Relaxed structures: Fd-3m Si(100) on R-3m KNdTe2(0001)

10 cells of Si(100) on 8 of KNdTe2(0001), with [011] along [1-100]; the film is strained by +3.6% and −4.3% in the plane and +0.3% along its normal. The learned potential PET-MAD placed the film on the substrate, for up to three pairs of terminations. DFT then relaxed up to 6 Å on each side of the interface, with the rest of the substrate held and the rest of the film rigid, and the same atoms of each slab alone.

The interface (H20K24Nd24Si170Te48), relaxed in r2SCAN+rVV10:
286
Lattice="-6.8934 -3.9799 0 9.1912 -15.9197 0 0 0 61.44" pbc="T T F"
K 4.573 -15.936 6.939
K 2.275 -11.956 6.939
K -0.023 -7.976 6.939
K -2.321 -3.996 6.939
Te 2.274 -17.262 8.89
Te -0.024 -13.282 8.89
Te 4.618 -13.255 8.866
Te -2.321 -9.302 8.89
Te 2.321 -9.275 8.866
Te -4.619 -5.322 8.89
Te 0.023 -5.295 8.866
Te -2.275 -1.315 8.866
Nd 2.278 -14.606 10.703
Nd 6.91 -14.588 10.698
Nd -0.019 -10.626 10.703
Nd 4.612 -10.608 10.698
Nd -2.317 -6.646 10.703
Nd 2.315 -6.628 10.698
Nd -4.615 -2.666 10.703
Nd 0.017 -2.648 10.698
Te 4.596 -15.92 12.514
Te 2.298 -11.94 12.514
Te 6.893 -11.94 12.514
Te 0 -7.96 12.514
Te 4.596 -7.96 12.514
Te -2.298 -3.98 12.514
Te 2.298 -3.98 12.514
Te 0 0 12.514
K 2.298 -17.246 14.799
K 0 -13.266 14.799
K 4.596 -13.266 14.799
K -2.298 -9.287 14.799
K 2.298 -9.287 14.799
K -4.596 -5.307 14.799
K 0 -5.307 14.799
K -2.298 -1.327 14.799
Te 2.298 -14.593 17.085
Te 6.893 -14.593 17.085
Te 0 -10.613 17.085
Te 4.596 -10.613 17.085
Te -2.298 -6.633 17.085
Te 2.298 -6.633 17.085
Te -4.596 -2.653 17.085
Te 0 -2.653 17.085
Nd 4.596 -15.92 18.857
Nd 2.298 -11.94 18.857
Nd 6.893 -11.94 18.857
Nd 0 -7.96 18.857
Nd 4.596 -7.96 18.857
Nd -2.298 -3.98 18.857
Nd 2.298 -3.98 18.857
Nd 0 0 18.857
Te 2.298 -17.246 20.629
Te 0 -13.266 20.629
Te 4.596 -13.266 20.629
Te -2.298 -9.287 20.629
Te 2.298 -9.287 20.629
Te -4.596 -5.307 20.629
Te 0 -5.307 20.629
Te -2.298 -1.327 20.629
K 2.298 -14.593 22.915
K 6.893 -14.593 22.915
K 0 -10.613 22.915
K 4.596 -10.613 22.915
K -2.298 -6.633 22.915
K 2.298 -6.633 22.915
K -4.596 -2.653 22.915
K 0 -2.653 22.915
Te 4.596 -15.92 25.201
Te 2.298 -11.94 25.201
Te 6.893 -11.94 25.201
Te 0 -7.96 25.201
Te 4.596 -7.96 25.201
Te -2.298 -3.98 25.201
Te 2.298 -3.98 25.201
Te 0 0 25.201
Nd 2.265 -17.265 26.883
Nd -0.025 -13.239 26.941
Nd 2.28 -9.288 26.934
Nd -4.584 -5.342 26.94
Nd -0.01 -5.321 26.935
Nd 4.599 -13.242 27.005
Nd -2.251 -9.259 27.011
Nd -2.276 -1.336 27.004
Te 6.954 -14.559 28.52
Te 0.031 -10.623 28.636
Te -2.29 -6.601 28.636
Te 4.613 -10.461 28.78
Te 2.344 -6.606 28.796
Te 0.14 -2.713 28.78
Te 4.335 -18.678 28.866
Te 2.078 -14.764 28.865
K 4.718 -15.849 30.484
K 2.459 -11.981 30.578
K 0.091 -7.907 30.646
K -2.254 -3.818 30.578
Si 7.899 -16.147 31.349
Si 6.047 -12.944 31.346
Si 3.133 -18.945 31.523
Si 1.241 -15.674 31.524
Si -0.425 -12.423 31.51
Si -2.284 -9.277 31.465
Si -4.078 -6.095 31.51
Si 4.497 -9.708 31.582
Si 2.618 -6.447 31.555
Si 0.734 -3.19 31.582
Si 2.833 -16.936 32.734
Si 2.83 -8.486 32.701
Si 0.957 -5.244 32.701
Si 6.578 -14.773 32.759
Si 0.997 -13.743 32.819
Si 4.742 -11.682 32.824
Si -0.856 -10.554 32.812
Si -2.675 -7.403 32.812
Si -4.51 -4.204 32.819
Si -0.853 -1.99 32.824
Si 4.708 -15.854 33.948
Si 2.857 -12.695 33.996
Si 0.99 -9.51 33.971
Si -0.849 -6.326 33.971
Si -2.674 -3.115 33.996
Si 1.237 -17.857 34.229
Si -2.465 -11.504 34.21
Si -4.303 -8.321 34.21
Si -0.6 -14.67 34.263
Si -6.112 -5.122 34.263
Si 5.585 -17.449 35.445
Si 3.765 -14.297 35.444
Si 1.92 -11.096 35.443
Si 0.089 -7.908 35.442
Si -1.758 -4.726 35.443
Si 2.145 -19.443 35.615
Si 0.317 -16.277 35.615
Si -1.541 -13.075 35.61
Si -3.386 -9.913 35.596
Si -5.202 -6.734 35.61
Si 3.869 -18.46 36.838
Si 7.316 -16.47 36.838
Si 2.031 -15.276 36.838
Si 5.478 -13.286 36.838
Si 0.193 -12.092 36.838
Si 3.64 -10.102 36.838
Si -1.645 -8.908 36.838
Si 1.801 -6.918 36.838
Si -3.484 -5.724 36.838
Si -0.037 -3.735 36.838
Si 2.951 -16.869 38.257
Si 6.398 -14.879 38.257
Si 1.113 -13.685 38.257
Si 4.559 -11.695 38.257
Si -0.725 -10.501 38.257
Si 2.721 -8.511 38.257
Si -2.564 -7.317 38.257
Si 0.883 -5.327 38.257
Si -4.402 -4.133 38.257
Si -0.955 -2.143 38.257
Si 1.227 -17.863 39.562
Si 4.674 -15.873 39.562
Si -0.611 -14.679 39.562
Si 2.835 -12.689 39.562
Si -2.45 -11.495 39.562
Si 0.997 -9.505 39.562
Si -4.288 -8.311 39.562
Si -0.841 -6.322 39.562
Si -6.126 -5.128 39.562
Si -2.679 -3.138 39.562
Si 2.147 -19.455 40.981
Si 5.593 -17.465 40.981
Si 0.308 -16.271 40.981
Si 3.755 -14.282 40.981
Si -1.53 -13.088 40.981
Si 1.917 -11.098 40.981
Si -3.368 -9.904 40.981
Si 0.079 -7.914 40.981
Si -5.206 -6.72 40.981
Si -1.759 -4.73 40.981
Si 3.869 -18.46 42.285
Si 7.316 -16.47 42.285
Si 2.031 -15.276 42.285
Si 5.478 -13.286 42.285
Si 0.193 -12.092 42.285
Si 3.64 -10.102 42.285
Si -1.645 -8.908 42.285
Si 1.801 -6.918 42.285
Si -3.484 -5.724 42.285
Si -0.037 -3.735 42.285
Si 2.951 -16.869 43.704
Si 6.398 -14.879 43.704
Si 1.113 -13.685 43.704
Si 4.559 -11.695 43.704
Si -0.725 -10.501 43.704
Si 2.721 -8.511 43.704
Si -2.564 -7.317 43.704
Si 0.883 -5.327 43.704
Si -4.402 -4.133 43.704
Si -0.955 -2.143 43.704
Si 1.227 -17.863 45.009
Si 4.674 -15.873 45.009
Si -0.611 -14.679 45.009
Si 2.835 -12.689 45.009
Si -2.45 -11.495 45.009
Si 0.997 -9.505 45.009
Si -4.288 -8.311 45.009
Si -0.841 -6.322 45.009
Si -6.126 -5.128 45.009
Si -2.679 -3.138 45.009
Si 2.147 -19.455 46.428
Si 5.593 -17.465 46.428
Si 0.308 -16.271 46.428
Si 3.755 -14.282 46.428
Si -1.53 -13.088 46.428
Si 1.917 -11.098 46.428
Si -3.368 -9.904 46.428
Si 0.079 -7.914 46.428
Si -5.206 -6.72 46.428
Si -1.759 -4.73 46.428
Si 3.869 -18.46 47.733
Si 7.316 -16.47 47.733
Si 2.031 -15.276 47.733
Si 5.478 -13.286 47.733
Si 0.193 -12.092 47.733
Si 3.64 -10.102 47.733
Si -1.645 -8.908 47.733
Si 1.801 -6.918 47.733
Si -3.484 -5.724 47.733
Si -0.037 -3.735 47.733
Si 2.954 -16.866 49.15
Si 6.4 -14.876 49.15
Si 1.115 -13.682 49.15
Si 4.562 -11.693 49.15
Si -0.723 -10.498 49.15
Si 2.724 -8.509 49.15
Si -2.561 -7.315 49.15
Si 0.886 -5.325 49.15
Si -4.399 -4.131 49.15
Si -0.952 -2.141 49.15
Si 1.24 -17.878 50.45
Si 4.686 -15.888 50.45
Si -0.598 -14.694 50.45
Si 2.848 -12.704 50.45
Si -2.437 -11.51 50.45
Si 1.01 -9.52 50.45
Si -4.275 -8.326 50.45
Si -0.828 -6.336 50.45
Si -6.113 -5.142 50.45
Si -2.666 -3.152 50.45
Si 2.161 -19.472 51.867
Si 5.608 -17.482 51.867
Si 0.323 -16.288 51.867
Si 3.769 -14.298 51.867
Si -1.516 -13.104 51.867
Si 1.931 -11.114 51.867
Si -3.354 -9.92 51.867
Si 0.093 -7.93 51.867
Si -5.192 -6.736 51.867
Si -1.745 -4.747 51.867
Si 3.726 -18.204 53.102
Si 7.173 -16.214 53.102
Si 1.888 -15.02 53.102
Si 5.334 -13.03 53.102
Si 0.05 -11.836 53.102
Si 3.496 -9.846 53.102
Si -1.789 -8.652 53.102
Si 1.658 -6.662 53.102
Si -3.627 -5.468 53.102
Si -0.18 -3.478 53.102
H 2.98 -16.919 53.239
H 6.427 -14.929 53.239
H 1.142 -13.735 53.239
H 4.589 -11.745 53.239
H -0.696 -10.551 53.239
H 2.751 -8.561 53.239
H -2.534 -7.367 53.239
H 0.912 -5.377 53.239
H -4.372 -4.183 53.239
H -0.926 -2.193 53.239
H 3.952 -18.591 54.519
H 7.399 -16.601 54.519
H 2.114 -15.407 54.519
H 5.561 -13.417 54.519
H 0.276 -12.223 54.519
H 3.722 -10.233 54.519
H -1.562 -9.04 54.519
H 1.884 -7.05 54.519
H -3.401 -5.856 54.519
H 0.046 -3.866 54.519

The strained slab of Fd-3m Si(100) alone (H20Si170), relaxed in r2SCAN+rVV10:
190
Lattice="-6.8934 -3.9799 0 9.1912 -15.9197 0 0 0 38.4" pbc="T T F"
Si 3.291 -18.793 7.551
Si 6.084 -12.947 7.559
Si -0.343 -12.346 7.563
Si -2.14 -9.241 7.585
Si 0.568 -3.377 7.569
Si 8.246 -15.934 8.346
Si 1.124 -15.794 8.343
Si 2.809 -6.311 8.343
Si -4.38 -6.245 8.34
Si 4.667 -9.532 8.354
Si 4.709 -11.726 9.046
Si 0.934 -5.185 9.045
Si 2.922 -17.014 9.08
Si 6.437 -14.73 9.08
Si 0.981 -13.62 9.062
Si -0.831 -10.559 9.052
Si -2.57 -7.454 9.061
Si -4.541 -4.08 9.078
Si -0.807 -2.182 9.08
Si 2.803 -8.457 9.171
Si 4.679 -15.872 10.309
Si 2.848 -12.678 10.3
Si 0.963 -9.524 10.324
Si -0.821 -6.315 10.303
Si -2.674 -3.133 10.309
Si -0.603 -14.661 10.543
Si -4.261 -8.314 10.541
Si 1.232 -17.86 10.564
Si -2.365 -11.441 10.59
Si -6.118 -5.123 10.561
Si 5.608 -17.457 11.779
Si 3.751 -14.28 11.773
Si 1.928 -11.095 11.781
Si 0.087 -7.905 11.782
Si -1.761 -4.731 11.774
Si 2.159 -19.448 11.95
Si 0.298 -16.267 11.94
Si -5.207 -6.73 11.936
Si -1.52 -13.084 11.953
Si -3.363 -9.894 11.959
Si 3.874 -18.457 13.174
Si 7.321 -16.467 13.174
Si 2.036 -15.273 13.174
Si 5.483 -13.283 13.174
Si 0.198 -12.089 13.174
Si 3.645 -10.099 13.174
Si -1.64 -8.905 13.174
Si 1.806 -6.915 13.174
Si -3.479 -5.721 13.174
Si -0.032 -3.731 13.174
Si 2.956 -16.866 14.593
Si 6.403 -14.876 14.593
Si 1.118 -13.682 14.593
Si 4.564 -11.692 14.593
Si -0.72 -10.498 14.593
Si 2.726 -8.508 14.593
Si -2.559 -7.314 14.593
Si 0.888 -5.324 14.593
Si -4.397 -4.13 14.593
Si -0.95 -2.14 14.593
Si 1.232 -17.86 15.898
Si 4.679 -15.87 15.898
Si -0.606 -14.676 15.898
Si 2.84 -12.686 15.898
Si -2.445 -11.492 15.898
Si 1.002 -9.502 15.898
Si -4.283 -8.308 15.898
Si -0.836 -6.319 15.898
Si -6.121 -5.125 15.898
Si -2.674 -3.135 15.898
Si 2.152 -19.452 17.317
Si 5.598 -17.462 17.317
Si 0.313 -16.268 17.317
Si 3.76 -14.279 17.317
Si -1.525 -13.085 17.317
Si 1.922 -11.095 17.317
Si -3.363 -9.901 17.317
Si 0.084 -7.911 17.317
Si -5.201 -6.717 17.317
Si -1.754 -4.727 17.317
Si 3.874 -18.457 18.622
Si 7.321 -16.467 18.622
Si 2.036 -15.273 18.622
Si 5.483 -13.283 18.622
Si 0.198 -12.089 18.622
Si 3.645 -10.099 18.622
Si -1.64 -8.905 18.622
Si 1.806 -6.915 18.622
Si -3.479 -5.721 18.622
Si -0.032 -3.731 18.622
Si 2.956 -16.866 20.041
Si 6.403 -14.876 20.041
Si 1.118 -13.682 20.041
Si 4.564 -11.692 20.041
Si -0.72 -10.498 20.041
Si 2.726 -8.508 20.041
Si -2.559 -7.314 20.041
Si 0.888 -5.324 20.041
Si -4.397 -4.13 20.041
Si -0.95 -2.14 20.041
Si 1.232 -17.86 21.345
Si 4.679 -15.87 21.345
Si -0.606 -14.676 21.345
Si 2.84 -12.686 21.345
Si -2.445 -11.492 21.345
Si 1.002 -9.502 21.345
Si -4.283 -8.308 21.345
Si -0.836 -6.319 21.345
Si -6.121 -5.125 21.345
Si -2.674 -3.135 21.345
Si 2.152 -19.452 22.764
Si 5.598 -17.462 22.764
Si 0.313 -16.268 22.764
Si 3.76 -14.279 22.764
Si -1.525 -13.085 22.764
Si 1.922 -11.095 22.764
Si -3.363 -9.901 22.764
Si 0.084 -7.911 22.764
Si -5.201 -6.717 22.764
Si -1.754 -4.727 22.764
Si 3.874 -18.457 24.069
Si 7.321 -16.467 24.069
Si 2.036 -15.273 24.069
Si 5.483 -13.283 24.069
Si 0.198 -12.089 24.069
Si 3.645 -10.099 24.069
Si -1.64 -8.905 24.069
Si 1.806 -6.915 24.069
Si -3.479 -5.721 24.069
Si -0.032 -3.731 24.069
Si 2.959 -16.863 25.486
Si 6.405 -14.873 25.486
Si 1.121 -13.68 25.486
Si 4.567 -11.69 25.486
Si -0.718 -10.495 25.486
Si 2.729 -8.506 25.486
Si -2.556 -7.312 25.486
Si 0.891 -5.322 25.486
Si -4.394 -4.128 25.486
Si -0.947 -2.138 25.486
Si 1.245 -17.875 26.787
Si 4.691 -15.885 26.787
Si -0.594 -14.691 26.787
Si 2.853 -12.701 26.787
Si -2.432 -11.507 26.787
Si 1.015 -9.517 26.787
Si -4.27 -8.323 26.787
Si -0.823 -6.333 26.787
Si -6.108 -5.139 26.787
Si -2.661 -3.149 26.787
Si 2.166 -19.469 28.204
Si 5.613 -17.479 28.204
Si 0.328 -16.285 28.204
Si 3.774 -14.295 28.204
Si -1.511 -13.101 28.204
Si 1.936 -11.111 28.204
Si -3.349 -9.917 28.204
Si 0.098 -7.927 28.204
Si -5.187 -6.733 28.204
Si -1.74 -4.744 28.204
Si 3.731 -18.201 29.438
Si 7.178 -16.211 29.438
Si 1.893 -15.017 29.438
Si 5.339 -13.027 29.438
Si 0.055 -11.833 29.438
Si 3.501 -9.843 29.438
Si -1.784 -8.649 29.438
Si 1.663 -6.659 29.438
Si -3.622 -5.465 29.438
Si -0.175 -3.475 29.438
H 2.985 -16.916 29.575
H 6.432 -14.926 29.575
H 1.147 -13.732 29.575
H 4.594 -11.742 29.575
H -0.691 -10.548 29.575
H 2.756 -8.558 29.575
H -2.529 -7.364 29.575
H 0.917 -5.374 29.575
H -4.367 -4.18 29.575
H -0.921 -2.19 29.575
H 3.957 -18.588 30.855
H 7.404 -16.598 30.855
H 2.119 -15.404 30.855
H 5.566 -13.414 30.855
H 0.281 -12.22 30.855
H 3.728 -10.23 30.855
H -1.557 -9.037 30.855
H 1.889 -7.047 30.855
H -3.396 -5.853 30.855
H 0.051 -3.863 30.855
